Relaxed point defects in LiAuO2 (P42/mmc)

Each is one defect in a periodic cell, named by the atoms that it adds and removes. Nearby atoms may have rearranged, and its site needn't be the most stable one. Unless it was free, the lattice is the bulk crystal's, which may come from another functional.

O in place of one Li atom (Au20Li19O41, charge -2, atomic moments summing to 0.9 μB), loosely relaxed in r2SCAN:
80
Lattice="3.1077 9.323 0 9.323 -3.1077 0 3.1077 3.1077 -9.6742" pbc="T T T"
Au 10.862 7.752 -9.655
Au 10.956 4.641 -9.633
Au 4.699 7.763 -9.622
Au 7.78 7.754 -9.636
O 12.426 1.857 -8.638
O 6.328 4.654 -8.453
O 9.214 1.532 -8.438
O 12.41 7.755 -8.363
O 6.147 10.861 -8.408
O 9.229 10.857 -8.374
O 9.405 4.636 -8.346
O 12.486 4.67 -8.308
O 9.326 7.75 -8.34
O 6.245 7.776 -8.32
O 3.111 4.254 -7.437
Li 9.391 0.022 -7.281
Li 9.334 3.044 -7.289
Li 6.156 3.123 -7.31
Li 6.213 6.158 -7.279
Li 9.334 6.182 -7.251
Li 9.305 9.328 -7.252
Li 12.45 6.231 -7.207
Li 6.2 9.396 -7.206
Li 12.44 3.09 -7.106
O 7.772 3.082 -6.182
O 7.77 6.181 -6.167
O 10.876 9.304 -6.167
O 10.841 3.094 -6.086
O 4.705 6.203 -6.084
O 10.868 6.202 -6.127
O 4.655 9.321 -6.061
O 7.776 9.306 -6.11
O 10.8 -0.049 -6.004
O 4.764 3.055 -6.028
Au 7.769 1.536 -4.879
Au 7.763 4.626 -4.882
Au 7.765 7.727 -4.852
Au 4.689 1.521 -4.781
Au 10.876 1.529 -4.783
Au 4.691 4.625 -4.799
Au 10.859 4.653 -4.814
Au 4.674 7.746 -4.784
Au 10.873 7.766 -4.848
Au 1.536 1.538 -4.738
O 7.761 0.003 -3.563
O 7.784 3.084 -3.573
O 7.737 6.157 -3.574
O 10.896 0.002 -3.459
O 4.703 3.086 -3.49
O 10.881 3.119 -3.503
O 4.651 6.189 -3.499
O 10.853 6.226 -3.534
O 7.757 9.236 -3.534
O 4.665 9.271 -3.466
Li 6.197 -0.039 -2.432
Li 9.31 0.024 -2.422
Li 3.158 3.093 -2.394
Li 6.261 3.075 -2.406
Li 9.322 3.094 -2.414
Li 3.103 6.202 -2.398
Li 6.204 6.182 -2.412
Li 9.272 6.178 -2.447
Li 12.408 6.212 -2.423
Li 6.236 9.261 -2.415
O 9.312 -1.537 -1.424
O 3.348 1.503 -1.401
O 9.098 7.714 -1.397
O 6.351 1.515 -1.307
O 9.384 1.561 -1.265
O 6.206 4.629 -1.279
O 9.264 4.646 -1.308
O 3.129 4.651 -1.262
O 6.116 7.728 -1.318
O 3.041 7.763 -1.319
Au 7.671 -1.547 -0.17
Au 1.647 1.57 -0.184
Au 4.781 1.517 -0.025
Au 10.835 4.665 -0.009
Au 7.657 7.739 -0.025
Au 4.576 7.772 -0.006

O in place of one Au atom (Au19Li20O41, charge -1, atomic moments summing to 1.8 μB), loosely relaxed in r2SCAN:
80
Lattice="3.1077 9.323 0 9.323 -3.1077 0 3.1077 3.1077 -9.6742" pbc="T T T"
Au 7.781 7.765 -9.67
Au 10.869 7.764 -9.669
Au 13.953 7.765 -9.671
Au 10.738 1.562 -9.642
O 9.185 1.541 -8.359
O 9.433 4.643 -8.37
O 12.497 4.65 -8.365
O 6.241 7.752 -8.371
O 9.328 7.752 -8.365
O 12.413 7.759 -8.364
O 6.173 10.858 -8.373
O 9.242 10.853 -8.375
O 12.115 1.524 -8.277
O 6.598 4.627 -8.25
Li 3.099 3.104 -7.287
Li 6.217 3.113 -7.297
Li 9.299 3.114 -7.254
Li 12.425 3.077 -7.297
Li 6.232 6.163 -7.303
Li 9.309 6.176 -7.26
Li 12.42 6.193 -7.253
Li 6.205 9.304 -7.263
Li 9.313 9.312 -7.253
Li 12.413 9.319 -7.241
O 4.655 3.11 -6.159
O 4.66 6.222 -6.154
O 10.866 -0.008 -6.121
O 7.755 3.074 -6.107
O 10.865 3.113 -6.11
O 7.763 6.209 -6.127
O 10.866 6.208 -6.114
O 4.653 9.324 -6.137
O 7.758 9.318 -6.148
O 10.862 9.311 -6.108
Au 4.66 1.558 -4.859
Au 4.659 4.659 -4.866
Au 4.657 7.765 -4.851
Au 7.769 1.543 -4.807
Au 10.88 1.549 -4.828
Au 7.758 4.649 -4.839
Au 10.867 4.657 -4.815
Au 7.768 7.764 -4.85
Au 10.875 7.758 -4.816
Au 4.663 10.869 -4.835
O 4.665 0 -3.573
O 4.67 3.117 -3.573
O 4.66 6.21 -3.561
O 7.763 6.21 -3.551
O 7.774 -0.025 -3.512
O 10.889 -0.013 -3.536
O 7.774 3.108 -3.527
O 10.883 3.098 -3.527
O 10.88 6.214 -3.512
O 4.669 9.312 -3.543
Li 3.122 0.019 -2.4
Li 6.184 0.023 -2.411
Li 9.344 0.029 -2.428
Li 3.127 3.085 -2.386
Li 6.205 3.093 -2.411
Li 9.327 3.108 -2.407
Li 3.117 6.212 -2.414
Li 6.204 6.217 -2.428
Li 9.294 6.227 -2.416
Li 12.457 6.184 -2.432
O 3.509 1.548 -1.45
O 6.332 1.559 -1.314
O 9.387 1.553 -1.316
O 3.138 4.664 -1.303
O 6.22 4.666 -1.3
O 9.302 4.671 -1.3
O 3.06 7.783 -1.304
O 6.131 7.772 -1.314
O 9.202 7.783 -1.321
O 9.194 -1.577 -1.246
O 1.015 1.89 -0.507
Au 4.749 1.544 -0.004
Au 7.853 1.539 -0.002
Au 1.596 4.623 0
Au 4.6 7.814 -0.002
Au 7.669 7.773 -0.009

O in place of one Au atom (Au19Li20O41, charge -3), loosely relaxed in r2SCAN:
80
Lattice="3.1077 9.323 0 9.323 -3.1077 0 3.1077 3.1077 -9.6742" pbc="T T T"
Au 11.042 4.638 -9.654
Au 7.996 4.659 -9.656
Au 4.758 7.71 -9.664
Au 7.81 7.758 -9.669
Au 10.874 7.764 -9.668
Au 13.941 7.777 -9.666
Au 7.671 10.934 -9.664
Au 10.708 10.895 -9.651
Au 10.642 1.554 -9.589
O 6.289 7.768 -8.354
O 9.346 7.77 -8.351
O 12.404 7.766 -8.351
O 6.144 10.867 -8.353
O 6.068 1.554 -8.337
O 9.07 1.553 -8.285
O 9.559 4.658 -8.31
O 12.579 4.653 -8.336
O 11.975 1.548 -8.189
O 6.684 4.651 -8.236
Li 3.072 3.15 -7.298
Li 12.419 3.055 -7.299
Li 6.223 3.167 -7.311
Li 6.253 6.145 -7.317
Li 9.306 0.017 -7.229
Li 9.306 3.122 -7.243
Li 9.313 6.182 -7.243
Li 12.418 6.196 -7.241
Li 6.213 9.318 -7.244
Li 9.307 9.337 -7.23
O 4.648 3.101 -6.161
O 4.675 6.201 -6.19
O 4.653 9.319 -6.152
O 10.867 -0.03 -6.124
O 7.748 3.094 -6.099
O 10.874 3.131 -6.12
O 7.769 6.213 -6.115
O 10.869 6.229 -6.11
O 7.756 9.336 -6.122
O 10.86 9.318 -6.1
Au 10.894 1.547 -4.852
Au 4.67 4.657 -4.876
Au 4.673 7.748 -4.879
Au 4.649 1.569 -4.83
Au 7.768 1.553 -4.8
Au 7.769 4.661 -4.826
Au 10.878 4.665 -4.819
Au 7.779 7.775 -4.818
Au 10.885 7.77 -4.796
Au 4.661 10.861 -4.829
O 10.908 0.002 -3.555
O 4.654 3.138 -3.557
O 4.673 6.207 -3.568
O 4.671 9.268 -3.565
O 4.64 0.022 -3.533
O 7.791 -0.004 -3.503
O 7.771 3.118 -3.512
O 10.89 3.094 -3.535
O 7.778 6.205 -3.52
O 10.898 6.213 -3.507
Li 9.434 -0.055 -2.354
Li 6.184 0.017 -2.376
Li 6.189 3.071 -2.401
Li 9.338 3.083 -2.414
Li 3.124 6.212 -2.431
Li 6.208 6.239 -2.426
Li 12.508 6.247 -2.371
Li 9.324 6.251 -2.395
Li 3.045 0.094 -2.318
Li 3.102 3.026 -2.336
O 8.777 -1.55 -1.45
O 3.648 1.558 -1.448
O 0.9 1.507 -1.293
O 9.462 1.539 -1.31
O 6.453 1.559 -1.318
O 3.175 4.664 -1.308
O 6.237 4.669 -1.31
O 9.3 4.657 -1.307
O 3.036 7.771 -1.306
O 6.081 7.779 -1.308
O 9.106 7.777 -1.299

O in place of one Au atom (Au19Li20O41, charge -2, atomic moments summing to 0.9 μB), loosely relaxed in r2SCAN:
80
Lattice="3.1077 9.323 0 9.323 -3.1077 0 3.1077 3.1077 -9.6742" pbc="T T T"
Au 7.918 4.671 -9.652
Au 7.793 7.769 -9.668
Au 10.867 7.776 -9.666
Au 13.942 7.772 -9.669
Au 10.715 1.573 -9.586
O 6.107 1.553 -8.374
O 12.534 4.659 -8.363
O 6.258 7.771 -8.365
O 9.333 7.77 -8.355
O 12.405 7.773 -8.354
O 6.158 10.868 -8.37
O 9.13 1.551 -8.336
O 9.5 4.654 -8.341
O 6.659 4.657 -8.204
O 11.986 1.563 -8.147
Li 3.08 3.139 -7.296
Li 6.222 3.144 -7.31
Li 9.316 3.114 -7.252
Li 12.415 3.085 -7.286
Li 6.24 6.17 -7.306
Li 12.413 6.202 -7.251
Li 6.211 9.322 -7.258
Li 9.318 0.022 -7.237
Li 9.307 6.184 -7.25
Li 9.311 9.339 -7.247
O 4.654 3.104 -6.162
O 4.666 6.207 -6.179
O 4.651 9.321 -6.155
O 10.868 -0.021 -6.11
O 7.759 3.09 -6.101
O 10.869 3.128 -6.095
O 7.767 6.232 -6.108
O 10.866 6.222 -6.105
O 7.757 9.327 -6.129
O 10.862 9.323 -6.106
Au 4.668 4.659 -4.88
Au 4.664 7.753 -4.879
Au 10.887 1.548 -4.832
Au 4.651 1.565 -4.844
Au 7.766 1.557 -4.803
Au 7.766 4.665 -4.832
Au 10.869 4.665 -4.803
Au 7.769 7.781 -4.819
Au 10.876 7.771 -4.808
Au 4.659 10.859 -4.835
O 4.674 3.132 -3.569
O 4.672 6.209 -3.575
O 4.674 9.274 -3.571
O 4.64 0.025 -3.54
O 7.765 -0.01 -3.508
O 10.901 -0.014 -3.538
O 7.781 3.122 -3.521
O 10.888 3.093 -3.523
O 7.773 6.215 -3.53
O 10.89 6.231 -3.503
Li 6.179 0.022 -2.39
Li 9.352 0.023 -2.443
Li 3.14 3.079 -2.379
Li 6.21 3.097 -2.407
Li 9.337 3.1 -2.406
Li 3.126 6.209 -2.427
Li 6.206 6.239 -2.426
Li 9.314 6.247 -2.397
Li 12.491 6.194 -2.423
Li 3.062 0.088 -2.344
O 3.509 1.596 -1.391
O 9.048 -1.506 -1.321
O 9.425 1.539 -1.319
O 6.377 1.569 -1.322
O 3.156 4.671 -1.308
O 6.226 4.678 -1.304
O 9.295 4.665 -1.302
O 3.033 7.759 -1.312
O 6.108 7.789 -1.324
O 9.182 7.786 -1.315
O 1.012 1.11 -1.014
Au 7.883 1.544 -0.001
Au 1.623 4.605 0
Au 4.582 7.809 -0.006
Au 7.646 7.791 -0.011

Li in place of one O atom (Au20Li21O39, charge -1), loosely relaxed in r2SCAN:
80
Lattice="3.1077 9.323 0 9.323 -3.1077 0 3.1077 3.1077 -9.6742" pbc="T T T"
Au 7.738 10.891 -9.667
Au 10.943 1.55 -9.633
Au 4.609 4.647 -9.517
O 9.267 1.543 -8.369
O 6.32 4.649 -8.382
O 9.398 4.701 -8.362
O 12.481 4.673 -8.382
O 12.407 7.73 -8.41
O 6.242 7.751 -8.393
O 9.33 7.778 -8.403
O 6.168 10.831 -8.384
O 6.15 1.545 -8.335
Li 10.707 1.549 -7.276
Li 6.212 3.126 -7.29
Li 9.164 3.217 -7.306
Li 6.26 6.174 -7.298
Li 9.339 6.236 -7.27
Li 12.428 6.22 -7.27
Li 12.243 9.214 -7.31
Li 6.202 9.278 -7.274
Li 9.279 9.323 -7.262
Li 3.197 2.898 -7.208
Li 12.542 3.283 -7.202
O 10.862 0.033 -6.193
O 10.891 3.047 -6.185
O 4.674 3.135 -6.147
O 7.737 3.081 -6.114
O 4.711 6.233 -6.143
O 7.79 6.198 -6.146
O 10.884 6.243 -6.136
O 4.656 9.343 -6.149
O 7.74 9.314 -6.146
O 10.821 9.311 -6.107
Au 10.876 -1.543 -4.853
Au 4.655 1.556 -4.851
Au 10.887 4.666 -4.854
Au 7.779 7.758 -4.853
Au 7.755 1.54 -4.811
Au 10.891 1.539 -4.788
Au 4.691 4.675 -4.842
Au 7.777 4.654 -4.843
Au 4.682 7.789 -4.838
Au 10.876 7.768 -4.812
O 4.662 -0.008 -3.578
O 4.675 3.127 -3.561
O 7.789 6.198 -3.563
O 4.67 9.367 -3.553
O 7.777 -0.011 -3.509
O 10.885 -0.021 -3.519
O 7.784 3.104 -3.535
O 10.9 3.106 -3.537
O 4.691 6.229 -3.542
O 10.904 6.205 -3.535
Li 3.149 0.022 -2.395
Li 6.178 0.001 -2.393
Li 9.335 -0.048 -2.357
Li 3.146 3.087 -2.402
Li 6.216 3.102 -2.425
Li 9.338 3.097 -2.422
Li 3.136 6.23 -2.422
Li 6.248 6.247 -2.425
Li 9.31 6.242 -2.409
Li 12.455 6.262 -2.37
O 3.361 1.564 -1.416
O 9.057 7.775 -1.406
O 6.301 1.574 -1.313
O 9.362 1.55 -1.314
O 3.123 4.672 -1.324
O 6.213 4.679 -1.335
O 9.313 4.658 -1.333
O 3.085 7.777 -1.312
O 6.158 7.778 -1.293
O 9.365 -1.56 -1.24
Au 7.813 1.545 -0.005
Au 4.728 1.563 -0.027
Au 1.585 4.636 -0.019
Au 4.671 4.665 -0.027
Au 7.759 4.66 -0.04
Au 10.854 4.663 -0.027
Au 7.703 7.778 -0.004

Au in place of one O atom (Au21Li20O39, charge +1), loosely relaxed in r2SCAN:
80
Lattice="3.1077 9.323 0 9.323 -3.1077 0 3.1077 3.1077 -9.6742" pbc="T T T"
Au 10.812 1.537 -9.613
Au 4.693 4.612 -9.624
O 6.209 7.584 -8.452
O 9.225 1.544 -8.365
O 6.28 4.582 -8.378
O 9.342 4.651 -8.394
O 12.444 4.671 -8.415
O 9.303 7.748 -8.406
O 12.415 7.764 -8.397
O 6.185 10.624 -8.434
O 9.271 10.829 -8.403
Au 3.09 4.035 -7.747
Li 6.221 3.056 -7.288
Li 9.281 3.116 -7.268
Li 6.223 6.114 -7.271
Li 9.323 6.21 -7.272
Li 12.416 6.242 -7.274
Li 6.201 9.004 -7.33
Li 9.301 9.301 -7.275
Li 12.375 9.322 -7.278
Li 12.409 3.382 -7.107
Li 6.135 11.142 -6.711
O 10.901 0.056 -6.16
O 4.601 3.182 -6.184
O 7.7 9.404 -6.164
O 7.732 3.142 -6.125
O 10.836 3.159 -6.111
O 10.874 6.25 -6.12
O 4.675 6.3 -6.125
O 7.76 6.265 -6.143
O 4.688 9.412 -6.13
O 10.849 9.356 -6.124
Au 7.756 7.824 -4.864
Au 10.816 -1.495 -4.789
Au 4.669 1.614 -4.837
Au 7.751 1.594 -4.833
Au 10.843 1.613 -4.815
Au 4.657 4.733 -4.841
Au 7.755 4.708 -4.848
Au 10.849 4.716 -4.813
Au 4.659 7.845 -4.821
Au 10.861 7.809 -4.829
O 4.645 0.068 -3.572
O 4.662 3.172 -3.563
O 7.757 3.157 -3.554
O 4.658 6.273 -3.552
O 7.77 6.281 -3.571
O 7.76 0.037 -3.54
O 10.836 0.057 -3.519
O 10.847 3.146 -3.53
O 10.871 6.267 -3.526
O 4.619 9.391 -3.513
Li 9.285 0.007 -2.359
Li 3.098 0.075 -2.413
Li 6.205 0.07 -2.419
Li 3.102 3.137 -2.434
Li 6.219 3.177 -2.422
Li 9.292 3.17 -2.416
Li 3.089 6.229 -2.431
Li 6.223 6.285 -2.43
Li 9.308 6.307 -2.415
Li 12.391 6.267 -2.354
O 6.15 -1.459 -1.314
O 3.148 1.619 -1.322
O 6.231 1.628 -1.322
O 9.313 1.611 -1.329
O 3.103 4.671 -1.342
O 6.214 4.738 -1.325
O 9.299 4.745 -1.316
O 3.073 7.766 -1.329
O 6.171 7.842 -1.327
O 9.303 -1.534 -1.162
Au 10.872 1.517 -0.054
Au 4.688 1.563 -0.021
Au 7.772 1.577 -0.026
Au 4.658 4.635 -0.048
Au 10.844 4.623 -0.036
Au 7.751 4.694 -0.018
Au 4.631 7.714 -0.041
Au 7.718 7.793 -0.02

Au in place of one Li atom (Au21Li19O40, charge +2), loosely relaxed in r2SCAN:
80
Lattice="3.1077 9.323 0 9.323 -3.1077 0 3.1077 3.1077 -9.6742" pbc="T T T"
Au 10.919 4.682 -9.671
Au 4.688 7.795 -9.664
Au 7.784 7.774 -9.66
O 12.569 1.826 -8.568
O 6.252 4.697 -8.466
O 6.242 1.564 -8.394
O 9.4 1.593 -8.421
O 9.358 4.669 -8.391
O 12.46 4.722 -8.372
O 6.228 7.817 -8.367
O 9.342 7.771 -8.381
O 12.443 7.782 -8.389
O 6.203 10.908 -8.399
Au 11.954 0.475 -7.251
Li 6.204 3.142 -7.325
Li 9.293 3.128 -7.252
Li 6.202 6.229 -7.275
Li 9.31 6.215 -7.254
Li 9.269 9.324 -7.269
Li 12.263 9.328 -7.321
Li 12.428 3.269 -7.173
Li 12.421 6.251 -7.222
Li 6.158 9.339 -7.202
O 7.714 3.1 -6.154
O 7.744 6.202 -6.154
O 10.825 3.032 -6.087
O 4.628 3.11 -6.127
O 4.654 6.19 -6.102
O 10.853 6.18 -6.126
O 7.723 9.318 -6.147
O 10.801 9.311 -6.137
O 4.62 9.293 -6.027
O 10.599 -0.136 -5.932
Au 7.73 1.549 -4.858
Au 7.767 4.651 -4.861
Au 7.771 7.75 -4.866
Au 4.632 1.532 -4.849
Au 4.685 4.636 -4.805
Au 10.876 4.637 -4.829
Au 4.676 7.71 -4.778
Au 10.854 7.753 -4.85
Au 10.799 1.517 -4.716
Au 4.614 10.776 -4.668
O 4.694 -0.014 -3.578
O 7.774 -0.007 -3.571
O 7.795 3.098 -3.568
O 7.794 6.203 -3.569
O 10.909 6.198 -3.56
O 4.689 3.072 -3.541
O 10.93 3.088 -3.515
O 4.703 6.152 -3.507
O 10.881 -0.037 -3.423
O 4.721 9.223 -3.442
Li 6.239 -0.016 -2.453
Li 9.345 6.178 -2.467
Li 9.292 0.044 -2.422
Li 3.164 3.109 -2.411
Li 6.253 3.083 -2.427
Li 9.326 3.1 -2.425
Li 3.154 6.191 -2.379
Li 6.264 6.167 -2.409
Li 12.434 6.181 -2.418
Li 6.299 9.25 -2.417
O 9.368 -1.538 -1.403
O 3.218 1.503 -1.374
O 6.287 1.519 -1.312
O 9.355 1.571 -1.283
O 3.128 4.645 -1.274
O 6.22 4.627 -1.287
O 9.329 4.654 -1.299
O 6.232 7.726 -1.271
O 9.349 7.724 -1.318
O 3.119 7.76 -1.292
Au 1.665 1.602 -0.152
Au 7.813 -1.479 -0.114
Au 4.736 1.548 -0.038
Au 10.87 4.649 -0.027
Au 7.772 4.653 -0.004
Au 4.676 7.783 -0.001
Au 7.801 7.757 -0.005

Au in place of one Li atom (Au21Li19O40, charge +1, atomic moments summing to 0.9 μB), loosely relaxed in r2SCAN:
80
Lattice="3.1077 9.323 0 9.323 -3.1077 0 3.1077 3.1077 -9.6742" pbc="T T T"
Au 10.918 4.687 -9.662
Au 4.685 7.794 -9.654
Au 7.783 7.766 -9.654
Au 10.88 7.766 -9.672
O 12.554 1.843 -8.584
O 6.248 4.684 -8.469
O 6.239 1.56 -8.404
O 9.387 1.596 -8.44
O 9.355 4.67 -8.382
O 12.458 4.734 -8.357
O 6.229 7.798 -8.357
O 9.34 7.769 -8.371
O 12.442 7.789 -8.384
O 6.217 10.876 -8.406
Au 11.949 0.477 -7.252
Li 6.204 3.131 -7.325
Li 9.309 3.12 -7.259
Li 6.198 6.211 -7.276
Li 9.311 6.214 -7.256
Li 9.265 9.329 -7.275
Li 12.273 9.343 -7.325
Li 12.42 3.259 -7.175
Li 12.423 6.263 -7.217
Li 6.164 9.333 -7.207
O 7.729 3.1 -6.165
O 7.744 6.197 -6.158
O 10.827 3.05 -6.07
O 4.663 3.091 -6.119
O 4.653 6.186 -6.106
O 10.85 6.19 -6.123
O 7.728 9.31 -6.142
O 10.797 9.315 -6.147
O 4.625 9.297 -6.028
O 10.581 -0.117 -5.918
Au 7.734 1.551 -4.866
Au 7.771 4.648 -4.866
Au 7.769 7.743 -4.863
Au 10.857 7.762 -4.85
Au 4.651 1.524 -4.839
Au 4.688 4.629 -4.81
Au 10.876 4.649 -4.817
Au 4.675 7.709 -4.781
Au 10.802 1.528 -4.702
Au 4.621 10.785 -4.667
O 4.694 -0.032 -3.567
O 7.777 0.003 -3.572
O 7.798 3.098 -3.57
O 7.794 6.194 -3.568
O 4.698 3.07 -3.536
O 10.921 3.107 -3.496
O 4.696 6.153 -3.506
O 10.909 6.216 -3.55
O 10.884 -0.033 -3.415
O 4.718 9.218 -3.442
Li 6.241 -0.008 -2.453
Li 9.342 6.183 -2.46
Li 9.293 0.051 -2.419
Li 3.17 3.106 -2.405
Li 6.259 3.084 -2.423
Li 9.323 3.108 -2.412
Li 3.151 6.186 -2.378
Li 6.259 6.16 -2.414
Li 12.438 6.179 -2.418
Li 6.296 9.245 -2.418
O 9.366 -1.536 -1.415
O 3.223 1.498 -1.382
O 6.289 1.523 -1.31
O 9.354 1.575 -1.279
O 3.125 4.64 -1.271
O 6.22 4.624 -1.284
O 9.321 4.662 -1.301
O 6.23 7.717 -1.296
O 9.336 7.737 -1.342
O 3.112 7.755 -1.299
Au 1.656 1.597 -0.159
Au 7.804 -1.474 -0.13
Au 4.734 1.54 -0.038
Au 10.873 4.655 -0.022
Au 4.676 7.767 -0.015
Au 7.794 7.759 -0.024

One interstitial Li atom (Au40Li41O80, charge +1), loosely relaxed in r2SCAN:
161
Lattice="9.323 3.1077 9.6742 3.1077 -9.323 9.6742 9.323 3.1077 -9.6742" pbc="T T T"
Li 9.197 2.988 -7.26
O 10.87 3.144 -6.153
Au 7.757 1.551 -4.826
Au 10.874 1.559 -4.849
O 10.874 0.025 -3.562
O 7.771 -0.001 -3.536
O 10.873 3.094 -3.516
O 13.984 3.109 -3.533
Li 6.213 0.003 -2.419
Li 9.326 0.002 -2.42
Li 12.426 0.01 -2.424
Li 9.311 3.101 -2.4
Li 12.437 3.107 -2.402
O 6.215 -1.552 -1.302
O 9.322 -1.555 -1.301
O 12.427 -1.548 -1.308
O 9.312 1.546 -1.286
O 6.187 1.551 -1.276
O 12.426 1.553 -1.29
O 15.537 4.666 -1.298
Au 10.882 -4.659 0.008
Au 4.662 -1.566 -0.013
Au 7.768 -1.555 -0.008
Au 10.875 -1.544 -0.013
Au 13.981 -1.539 -0.016
Au 4.653 1.549 0.009
Au 7.764 1.549 0.007
Au 10.874 1.555 0.002
Au 13.983 1.561 -0.001
Au 17.089 4.653 -0.012
O 9.334 -4.661 1.299
O 12.466 -4.662 1.312
O 3.107 -1.592 1.277
O 6.212 -1.559 1.284
O 9.324 -1.554 1.284
O 12.429 -1.52 1.278
O 15.534 -1.524 1.277
O 6.201 1.549 1.3
O 9.316 1.549 1.293
O 12.428 1.566 1.292
O 15.537 1.564 1.291
O 18.648 4.627 1.277
O 15.544 4.663 1.288
Li 9.296 -6.219 2.418
Li 13.982 -4.662 2.416
Li 3.107 -3.134 2.416
Li 6.205 -3.108 2.418
Li 9.297 -3.102 2.418
Li 12.31 -2.985 2.421
Li 15.659 -2.993 2.414
Li 3.217 -0.129 2.424
Li 6.232 -0.01 2.419
Li 9.326 -0.004 2.418
Li 12.425 0.022 2.417
Li 15.543 0.02 2.417
Li 9.328 3.103 2.417
Li 12.43 3.114 2.418
Li 15.537 3.112 2.418
Li 18.635 3.083 2.416
O 7.752 -6.217 3.544
O 1.548 -3.096 3.535
O 4.654 -3.102 3.547
O 7.753 -3.109 3.545
O 13.983 -3.147 3.522
O 7.777 -0.002 3.545
O 10.877 -0.007 3.547
O 13.984 -0.014 3.536
O 10.879 3.104 3.542
O 13.983 3.101 3.542
O 10.837 -6.217 3.558
O 10.84 -3.112 3.558
O 4.688 0.002 3.558
O 17.091 -0.003 3.552
O 17.087 3.109 3.551
Au 4.657 -4.661 4.836
Au 7.762 -4.662 4.837
Au 4.668 -1.556 4.848
Au 7.768 -1.555 4.839
Au 10.868 -1.553 4.847
Au 13.987 -1.562 4.826
Au 17.102 -1.553 4.849
Au 13.987 1.55 4.828
Au 7.775 1.552 4.837
Au 10.879 1.552 4.836
Au 17.091 1.553 4.844
Au 13.981 4.659 4.833
Au 10.862 -4.664 4.852
Au 13.983 -4.663 4.899
Au 4.676 1.555 4.852
O 4.659 -6.216 6.125
O 7.77 -6.22 6.126
O 10.871 -6.218 6.144
O 4.658 -3.109 6.134
O 7.767 -3.109 6.131
O 10.877 -3.11 6.141
O 17.099 -3.106 6.145
O 7.771 0 6.131
O 10.882 0 6.133
O 13.988 -0.027 6.112
O 17.091 0 6.138
O 20.193 0.008 6.121
O 10.88 3.108 6.124
O 13.992 3.098 6.122
O 13.988 -3.096 6.158
Li 3.102 -6.203 7.236
Li 6.216 -6.208 7.238
Li 12.436 -0.01 7.249
Li 9.323 3.101 7.237
Li 12.437 3.096 7.236
Li 9.313 -6.221 7.261
Li 6.214 -3.102 7.253
Li 9.318 -3.109 7.257
Li 12.424 -3.107 7.272
Li 15.55 -3.101 7.274
Li 18.657 -3.102 7.26
Li 6.22 0.002 7.258
Li 9.325 -0.005 7.252
Li 15.536 -0.002 7.254
Li 18.649 -0.002 7.256
O 3.093 -7.766 8.35
O 6.227 -7.772 8.351
O 6.212 -4.662 8.369
O 9.323 -4.665 8.376
O 12.43 -4.664 8.385
O 15.537 -4.658 8.385
O 6.213 -1.551 8.38
O 9.322 -1.556 8.38
O 12.432 -1.553 8.384
O 18.671 -1.55 8.398
O 15.545 -1.546 8.387
O 12.432 1.548 8.366
O 9.324 1.554 8.369
Au 4.659 -7.77 9.609
Au 7.77 -4.655 9.662
Au 10.875 -4.666 9.674
Au 13.983 -4.663 9.677
Au 17.092 -4.658 9.674
Au 7.767 -1.555 9.672
Au 10.875 -1.561 9.673
Au 13.984 -1.557 9.676
Au 17.093 -1.551 9.681
Au 10.878 1.539 9.658
O 6.175 -7.774 10.986
O 9.315 -4.667 10.962
O 12.427 -4.669 10.967
O 15.54 -4.658 10.967
O 9.321 -1.569 10.965
O 12.43 -1.571 10.965
O 15.542 -1.554 10.967
Li 9.343 -6.216 12.093
Li 9.318 -3.117 12.092
Li 12.425 -3.119 12.092
Li 15.527 -3.107 12.091
O 7.801 -6.216 13.233
O 10.888 -6.216 13.218
O 10.872 -3.103 13.216
O 13.976 -3.106 13.216
Au 10.878 -4.661 14.508
Au 13.983 -4.662 14.506
Au 10.872 -1.552 14.502
O 10.877 -6.213 15.8
